Relaxed structures: amorphous Ta59La36Hf5 oxide

A learned potential made each cell by melting and quenching, and DFT then relaxed it at 0 K.

A cell of the glass, with its volume free (Hf2La11O68Ta19), relaxed in r2SCAN+rVV10:
100
Lattice="11.2476 0 0 0 11.2476 0 0 0 11.2476" pbc="T T T"
O 8.722 3.409 0.167
O 6.976 5.112 0.169
Ta 5.115 6.006 0.237
O 4.983 8.061 0.195
O 6.493 10.367 0.252
Ta 3.336 9.12 0.368
Hf 1.263 6.167 0.612
O 10.538 5.195 0.876
O 3.423 5.774 0.92
O 1.612 10.082 0.87
O 10.795 2.009 1.035
Ta 9.086 1.316 1.051
Ta 8.695 5.399 1.154
O 3.85 11.038 1.165
O 7.176 1.86 1.316
O 9.238 10.755 1.298
Ta 5.668 0.451 1.369
O 1.332 4.3 1.364
O 8.895 7.212 1.525
La 10.849 8.942 1.542
O 6.056 6.792 1.883
La 7.276 8.838 1.862
O 1.173 7.283 2.247
O 3.435 8.781 2.297
O 4.876 1.901 2.419
La 3.19 3.582 2.427
O 1.628 1.389 2.64
Ta 2.341 10.988 2.552
O 5.396 4.574 2.718
O 8.52 4.6 2.785
O 6.199 10.711 2.892
La 10.973 3.691 2.967
O 9.134 1.857 3.149
O 9.368 9.13 3.405
O 1.286 9.695 3.53
Ta 5.386 6.254 3.622
O 3.526 6.323 3.749
La 6.475 2.929 3.885
Ta 2.382 7.987 3.904
O 3.558 0.062 4.074
O 1.544 4.07 4.095
O 6.542 7.748 4.265
Ta 9.246 1.514 5.004
O 3.994 3.079 4.962
O 3.647 8.693 5
O 8.117 11.217 5.002
O 9.296 6.688 5.053
O 1.126 7.075 5.103
Ta 9.454 9.726 5.123
O 6.187 5.421 5.155
O 10.65 0.085 5.287
La 5.825 9.923 5.323
O 5.703 1.111 5.475
Ta 3.846 1.273 5.466
O 10.762 2.57 5.624
O 8.06 2.777 5.704
O 7.964 8.936 6.019
Ta 7.547 6.923 6.052
O 10.792 8.91 6.129
Ta 10.788 6.954 6.221
La 1.83 4.042 6.273
O 2.123 1.604 6.352
O 11.017 5.12 6.69
O 4.017 10.919 6.84
Hf 0.303 1.045 7.012
O 7.616 5.33 7.129
O 6.096 7.54 7.141
O 9.445 0.847 7.466
O 2.949 5.859 7.494
O 9.163 7.257 7.496
La 9.233 3.794 7.627
La 5.373 5.073 7.734
O 1.104 10.719 7.978
O 0.379 7.3 8.144
O 2.988 8.517 8.143
O 3.916 3.306 8.241
O 0.186 2.573 8.289
Ta 2.92 10.438 8.284
O 6.982 10.612 8.346
Ta 2.096 6.903 8.768
Ta 8.665 11.085 8.874
O 7.1 3.32 9.023
O 3.112 0.873 9.178
O 9.577 9.547 9.234
La 6.017 8.677 9.331
Ta 9.664 7.273 9.427
O 9.724 5.399 9.477
O 4.987 6.387 9.62
Ta 3.895 2.414 9.891
O 1.536 5.422 9.913
O 3.922 9.927 9.955
O 7.971 7.566 10.158
O 8.71 1.044 10.355
La 0.257 3.403 10.515
O 5.513 1.599 10.702
O 2.35 7.758 10.68
Ta 6.854 3.161 10.82
O 4.998 3.996 10.85
O 10.963 7.494 10.879
O 2.507 2.743 11.007

A cell of the glass, with its volume free (HfLa12O70Ta20), relaxed in r2SCAN+rVV10:
103
Lattice="11.385 0 0 0 11.385 0 0 0 11.385" pbc="T T T"
O 0.231 4.749 0.055
La 7.904 6.694 0.152
O 6.254 8.573 0.543
O 0.881 9.211 0.53
O 5.807 5.378 0.602
O 8.939 4.447 0.709
O 3.117 5.184 0.926
La 1.897 3.023 0.96
O 9.02 9.955 1.024
La 2.837 10.746 1.342
O 9.975 6.951 1.358
O 5.583 1.208 1.457
Ta 10.599 5.222 1.734
O 11.118 3.164 2.119
La 7.151 11.068 2.102
La 6.399 3.632 2.164
O 0.885 5.81 2.37
O 8.268 1.803 2.494
La 10.828 9.16 2.478
O 10.848 0.237 2.603
O 2.672 1.363 2.613
O 7.489 6.047 2.573
O 3.088 7.656 2.739
La 5.559 7.594 2.861
O 4.895 10.114 2.902
Ta 10.083 1.843 3.006
Ta 2.81 5.702 2.977
O 7.619 8.944 3.058
O 4.668 5.48 3.21
O 1.819 9.818 3.18
O 2.45 3.831 3.38
O 9.853 5.056 3.537
O 5.017 2.876 3.896
Ta 3.112 2.217 4.263
Ta 8.194 5.764 4.324
O 7.193 4.119 4.415
Ta 2.266 8.44 4.445
O 9.374 7.444 4.524
O 0.405 8.184 4.474
O 2.22 6.353 4.704
O 9.67 10.179 4.717
O 10.205 1.894 4.837
Ta 8.276 8.988 4.81
Ta 4.899 10.381 4.81
O 4.138 0.648 4.855
O 6.755 10.564 4.91
O 6.898 7.138 4.985
O 4.305 8.493 4.972
O 1.693 1.855 5.406
Ta 5.818 3.336 5.662
La 11.268 6.295 5.677
O 2.278 10.186 5.712
La 0.111 0.311 5.869
O 9.121 5.259 6.093
O 6.648 1.839 6.209
O 3.987 3.103 6.191
O 2.026 7.997 6.642
O 7.757 9.06 6.712
O 6.435 4.685 6.93
O 4.808 10.212 6.879
O 4.068 5.913 7.059
La 5.857 7.457 7.164
O 10.492 7.995 7.296
Ta 2.952 9.887 7.491
La 6.887 0.047 7.693
O 1.236 5.455 7.73
Hf 8.226 4.775 7.832
Ta 2.706 6.72 7.854
O 0.103 1.03 8.091
O 7.952 6.853 8.104
Ta 8.978 8.468 8.147
O 2.766 0.161 8.192
La 3.346 2.444 8.393
O 3.879 8.341 8.42
O 8.943 10.425 8.511
O 8.265 2.874 8.615
O 10.168 4.773 8.856
O 5.428 1.331 8.958
O 1.596 9.29 9.008
O 6.392 9.309 9.045
O 1.233 3.214 9.601
O 4.351 4.25 9.62
Ta 0.418 5.072 9.565
O 2.574 6.382 9.847
Ta 0.126 1.377 9.904
O 7.757 5.047 9.856
O 5.374 6.96 9.929
O 0.178 6.984 9.999
O 9.005 8.448 10.123
Ta 5.194 8.884 10.421
Ta 8.41 3.363 10.468
Ta 1.554 8.224 10.506
O 10.568 11.174 10.464
O 10.092 2.387 10.643
Ta 8.918 10.365 10.585
O 7.399 0.088 10.773
Ta 4.337 5.577 10.821
Ta 5.42 1.215 10.91
O 4.7 10.742 10.928
O 3.813 2.103 11.009
O 1.444 0.942 11.183
O 6.82 2.686 11.153
O 3.379 8.456 11.2

A cell of the glass, with its volume free (Hf2La12O67Ta18), relaxed in r2SCAN+rVV10:
99
Lattice="11.2573 0 0 0 11.2573 0 0 0 11.2573" pbc="T T T"
Ta 0.327 7.567 0.009
O 2.157 1.532 0.138
Ta 2.279 3.408 0.275
O 0.484 3.72 0.39
La 7.16 0.209 0.464
O 3.061 5.408 0.52
O 5.81 4.201 0.783
O 7.287 6.395 0.807
O 7.637 9.071 0.758
O 9.841 6.924 0.857
La 2.949 10.687 1.09
O 9.187 4.29 1.246
O 5.032 1.261 1.536
O 1.014 6.763 1.637
O 0.671 10.986 1.706
O 9.44 0.671 1.845
Ta 7.542 4.763 1.804
Ta 8.364 7.841 1.865
O 7.325 2.538 1.98
O 3.318 3.392 1.993
O 3.261 8.352 2.024
Ta 5.136 3.046 2.142
Ta 2.927 6.459 2.119
O 5.249 10.014 2.183
O 4.893 6.492 2.4
O 9.774 8.867 2.621
La 10.803 5.149 2.827
Ta 5.109 8.285 3.004
O 8.443 5.994 3.102
Hf 10.629 10.546 3.099
O 7.132 0.168 3.21
Ta 8.516 1.673 3.249
O 6.305 4.298 3.339
O 7.018 8.151 3.374
O 3.296 11.247 3.407
Ta 5.197 0.337 3.506
O 9.556 3.169 3.839
O 0.996 3.522 3.842
O 2.43 5.918 3.781
O 5.199 2.213 3.955
O 9.486 0.364 4.407
O 4.264 8.357 4.613
O 0.55 9.762 4.559
O 7.566 2.101 5.01
O 10.671 6.699 4.964
O 5.303 10.94 5.243
Ta 6.11 3.816 5.266
O 4.152 3.978 5.352
La 7.96 6.839 5.375
O 5.881 5.733 5.497
O 9.245 8.908 5.506
La 2.909 10.296 5.487
Ta 1.103 3.114 5.595
Ta 11.118 8.331 5.718
La 7.698 10.66 5.848
La 3.61 6.282 5.945
O 2.557 1.908 6.001
Hf 9.213 3.003 5.97
O 7.911 4.485 6.008
O 11.076 1.676 6.05
O 1.813 8.11 6.23
O 10.841 4.149 6.393
O 6.311 8.318 6.461
O 5.683 2.64 6.787
O 2.073 4.279 6.849
Ta 3.827 3.083 7.123
O 1.499 10.868 7.225
O 9.609 10.954 7.399
O 10.916 8.518 7.628
Ta 0.027 0.605 7.73
O 8.633 2.234 7.716
O 4.337 4.716 7.914
O 3.985 7.521 8.082
Ta 5.613 8.647 8.122
O 4.097 10.049 8.052
O 6.511 10.516 8.103
O 8.222 8.4 8.339
O 3.801 1.616 8.411
La 1.905 8.842 8.561
La 0.458 4.443 8.764
Ta 5.151 0.398 8.94
O 0.24 2.085 8.865
Ta 9.502 9.643 8.929
O 9.404 4.502 9.182
Ta 8.031 3.059 9.323
O 0.038 10.725 9.353
O 6.47 1.656 9.548
O 6.866 4.569 9.572
O 6.103 7.51 9.575
O 2.638 3.844 9.763
O 0.901 6.556 9.836
La 8.337 6.541 9.91
La 4.742 5.55 9.952
O 10.175 8.391 10.214
O 8.757 10.787 10.173
O 4.875 10.882 10.581
O 8.788 2.195 10.747
O 1.578 8.942 11.035
La 10.918 1.13 11.192

A cell of the glass, with its volume free (Hf2La11O68Ta19), relaxed in r2SCAN+rVV10:
100
Lattice="11.333 0 0 0 11.333 0 0 0 11.333" pbc="T T T"
O 2.126 2.055 0.019
Ta 1.659 9.191 0.036
O 3.163 10.528 0.035
Ta 5.146 10.806 0.123
La 8.911 0.115 0.33
O 7.239 5.032 0.536
La 10.454 6.168 0.534
Hf 4.026 2.479 0.736
O 0.339 4.202 0.869
O 5.932 9.425 1.028
O 0.353 9.977 1.235
O 10.583 1.616 1.347
O 4.939 0.824 1.409
O 2.83 5.957 1.355
O 2.592 8.374 1.425
Ta 0.933 2.571 1.494
Ta 6.867 4.433 2.208
O 2.748 3.061 2.284
O 5.282 3.37 2.312
O 1.622 0.748 2.402
O 9.209 7.064 2.383
O 8.443 0.579 2.631
O 8.428 3.498 2.723
Ta 2.679 7.219 2.93
O 0.507 6.686 3.066
La 6.564 8.2 3.069
Ta 0.783 10.622 3.067
Ta 9.592 2.017 3.152
O 4.43 7.541 3.241
O 6.614 5.85 3.298
O 0.062 2.973 3.377
O 2.021 9.106 3.554
O 10.71 0.355 3.807
O 3.23 5.166 3.876
Ta 10.193 7.423 3.932
O 10.613 9.201 3.871
Ta 3.866 3.217 3.988
O 4.432 1.314 4.293
O 6.273 10.229 4.352
La 1.065 4.893 4.685
O 8.44 7.815 4.887
O 1.565 10.925 4.931
O 9.301 2.006 5.011
O 2.419 7.357 5.042
O 2.383 2.902 5.052
La 8.643 10.775 5.053
O 5.197 3.844 5.172
Ta 5.306 0.117 5.401
O 8.806 4.741 5.541
O 5.827 7.875 5.537
Ta 2.352 9.263 5.545
O 6.962 0.977 5.644
O 10.792 6.464 5.589
La 0.461 1.535 5.681
La 4.342 6.066 5.916
O 3.964 10.107 5.96
La 7.254 3.242 6.246
Ta 7.344 7.505 6.516
O 0.039 3.816 6.604
O 10.205 11.161 6.677
O 1.058 9.2 6.904
Ta 9.918 5.226 6.959
O 2.173 5.317 6.965
O 6.486 5.752 7.008
O 8.034 9.178 7.219
O 5.163 0.708 7.446
O 1.19 0.439 7.61
O 8.869 6.683 7.618
O 3.62 7.827 7.567
O 8.907 3.883 8.111
Ta 11.177 10.544 8.146
O 7.972 1.324 8.218
O 2.601 2.771 8.174
Ta 1.364 4.103 8.23
O 11.186 5.599 8.475
La 1.293 7.413 8.487
O 10.416 8.766 8.54
O 6.17 3.164 8.639
O 6.703 7.758 8.657
Ta 6.145 1.33 8.933
Ta 9.526 2.229 9.082
O 11.315 2.884 9.058
Hf 4.72 8.242 9.112
Ta 8.631 8.319 9.12
La 2.692 0.688 9.307
O 10.242 0.369 9.419
La 7 5.281 9.486
O 4.876 10.157 9.528
O 1.234 9.998 9.586
O 2.123 5.199 9.738
O 5.087 6.512 10.211
O 8.845 6.761 10.194
O 3.008 7.823 10.246
O 4.647 1.545 10.254
O 8.525 9.485 10.504
O 6.785 0.337 10.594
O 8.817 2.472 10.703
Ta 3.434 5.819 10.941
O 0.516 7.682 10.922
O 4.388 4.209 11.118

A cell of the glass, with its volume free (HfLa12O70Ta20), relaxed in r2SCAN+rVV10:
103
Lattice="11.5267 0 0 0 11.5267 0 0 0 11.5267" pbc="T T T"
O 6.832 1.031 0.206
O 11.114 9.094 0.276
Ta 10.793 1.605 0.543
O 6.566 4.456 0.681
O 8.537 9.834 0.717
O 6.262 7.436 0.899
Hf 4.867 8.957 0.907
O 3.549 2.094 1.033
O 9.5 2.751 1.188
O 2.685 4.653 1.26
O 0.917 2.538 1.496
O 3.693 7.166 1.514
O 9.291 7.399 1.608
O 11.193 0.26 1.753
O 1.68 9.587 1.756
O 4.439 10.821 1.859
La 8.756 4.782 2.095
La 5.707 2.184 2.277
La 2.14 0.405 2.491
La 10.911 9.649 2.596
O 11.035 5.265 2.923
O 5.245 8.768 2.948
O 6.214 5.963 3.128
O 6.763 0.269 3.311
La 1.625 4.133 3.316
Ta 4.588 6.772 3.356
La 7.55 8.077 3.385
O 7.457 3.297 3.499
O 8.94 9.89 3.758
Ta 5.12 10.645 3.81
O 4.33 0.903 3.898
O 3.243 5.649 3.988
O 2.138 2.119 4.2
O 8.871 6.059 4.236
O 5.037 3.285 4.297
O 0.868 10.418 4.313
O 11.198 8.009 4.38
O 9.656 0.933 4.509
Ta 10.763 6.218 4.526
Ta 8.175 11.358 4.688
O 6.549 9.95 4.938
O 4.861 7.399 5.066
O 3.831 10.216 5.107
Ta 6.765 3.364 5.277
O 0.583 5.059 5.323
Ta 3.633 2.312 5.434
O 7.685 7.699 5.693
O 2.002 7.809 5.715
Ta 0.865 9.219 5.746
O 7.38 1.56 5.766
O 8.576 3.984 5.941
O 2.981 3.884 6.097
O 6.379 5.151 6.095
Ta 8.12 5.97 6.265
O 10.2 6.054 6.426
La 3.513 6.183 6.448
O 8.507 10.9 6.535
La 9.75 1.86 6.619
O 3.138 0.991 6.676
O 5.405 2.586 6.689
O 10.867 9.035 7.003
O 1.77 10.291 7.022
Ta 3.767 10.46 7.133
O 5.56 11.289 7.081
O 0.346 2.941 7.266
Ta 0.142 4.81 7.263
La 6.955 9.27 7.316
O 4.575 8.833 7.545
Ta 6.434 1.352 7.85
O 1.523 5.732 7.912
O 8.158 6.685 8.001
O 10.788 0.269 8.139
O 8.109 2.172 8.276
La 1.547 1.1 8.566
O 10.211 4.695 8.586
Ta 10.63 10.023 8.593
O 3.433 11.152 8.879
O 7.134 11.316 9.13
O 5.695 2.022 9.389
O 7.158 5.04 9.642
Ta 9.119 5.89 9.584
O 0.639 9.898 9.581
O 9.107 9.69 9.712
O 2.962 2.195 10.021
O 10.317 7.287 9.994
La 7.833 2.896 10.505
O 2.057 4.703 10.47
O 0.403 2.277 10.619
O 4.56 6.194 10.567
O 7.874 7.262 10.607
La 4.34 0.376 10.835
O 9.413 0.743 10.95
Ta 7.734 11.061 10.92
Ta 6.365 6.004 11.146
O 3.472 9.326 11.075
O 9.173 4.922 11.207
O 1.646 7.46 11.194
O 6.119 10.027 11.252
Ta 1.582 9.561 11.416
O 1.895 11.451 11.433
Ta 2.127 3.042 11.476
Ta 2.852 6.127 11.505
Ta 9.411 8.289 11.475

A cell of the glass, with its volume free (Hf2La12O67Ta18), relaxed in r2SCAN+rVV10:
99
Lattice="11.0668 0 0 0 11.0668 0 0 0 11.0668" pbc="T T T"
La 6.718 0.753 0.221
Ta 2.545 10.579 0.226
La 0 6.412 0.317
La 4.081 4.913 0.393
O 2.439 8.563 0.38
Ta 10.064 9.594 0.74
O 4.253 0.064 0.988
La 6.318 8.124 1.144
La 9.584 3.33 1.24
O 2.05 1.221 1.278
O 8.25 9.686 1.445
O 5.487 2.278 1.713
O 2.308 6.301 1.715
O 0.03 8.258 1.764
O 3.28 3.519 2.03
O 8.136 1.283 2.247
Ta 3.738 1.634 2.192
O 5.512 5.993 2.195
Ta 2.329 8.107 2.343
O 1.966 10.085 2.255
O 10.644 5.331 2.427
O 11.027 2.362 2.641
O 7.954 7.078 2.55
O 10.203 10.615 2.604
O 4.156 8.594 2.688
O 7.774 4.353 2.823
O 6.474 10.159 2.937
Hf 0.873 0.641 3.005
Ta 8.322 10.691 3.231
La 1.436 4.251 3.333
Ta 6.851 5.843 3.487
O 4.528 0.588 3.749
O 2.393 1.872 3.663
La 6.712 2.482 3.764
La 10.074 7.132 3.881
O 1.574 7.853 4.025
Ta 4.883 9.768 4.143
O 5.86 7.81 4.424
O 8.542 9.175 4.562
O 8.116 0.72 4.864
O 6.048 4.54 4.907
O 1.036 10.866 4.903
O 7.947 6.587 5.175
O 0.414 2.947 5.33
O 3.426 9.493 5.294
O 2.812 4.517 5.465
Ta 7.244 8.288 5.648
O 8.416 3.364 5.661
O 10.479 5.461 5.7
Ta 1.496 9.202 5.735
O 6.066 9.948 5.661
O 10.878 8.303 5.764
La 2.585 2.069 5.895
O 6.114 2.117 6.052
Ta 10.13 3.715 6.334
O 2.201 7.178 6.617
Ta 7.938 1.41 6.743
Ta 6.045 4.004 6.776
O 5.023 5.772 6.907
Ta 3.019 5.561 7.031
O 9.759 1.688 7.14
O 3.668 0.779 7.414
O 1.401 9.696 7.502
O 4.316 3.436 7.555
La 10.951 6.956 7.628
O 7.025 8.205 7.578
O 7.231 5.269 7.837
O 7.657 10.978 7.787
O 1.446 4.906 7.927
O 1.484 2.222 7.998
O 7.315 2.857 8.026
La 5.221 10.278 7.991
O 9.604 8.915 8.076
O 4.46 8.105 8.18
O 10.11 4.216 8.257
La 11.03 0.203 8.715
Hf 5.785 6.615 8.749
Ta 3.524 1.97 8.933
O 3.653 5.933 9.016
Ta 0.762 3.515 9.328
Ta 8.202 9.012 9.303
Ta 7.829 4.213 9.531
O 1.34 7.319 9.476
O 5.125 1.424 9.64
Ta 3.164 7.856 9.646
O 3.522 9.774 9.735
O 2.314 0.783 9.855
O 2.78 3.453 9.913
O 7.296 7.401 9.949
O 10.7 2.176 9.975
O 6.524 9.845 10.029
O 6.132 4.896 10.08
O 9.103 10.571 10.248
O 9.064 5.115 10.587
O 9.573 8.156 10.638
O 7.857 2.72 10.657
O 4.656 7.245 10.754
O 0.69 4.311 11.039
O 0.517 10.448 11.033
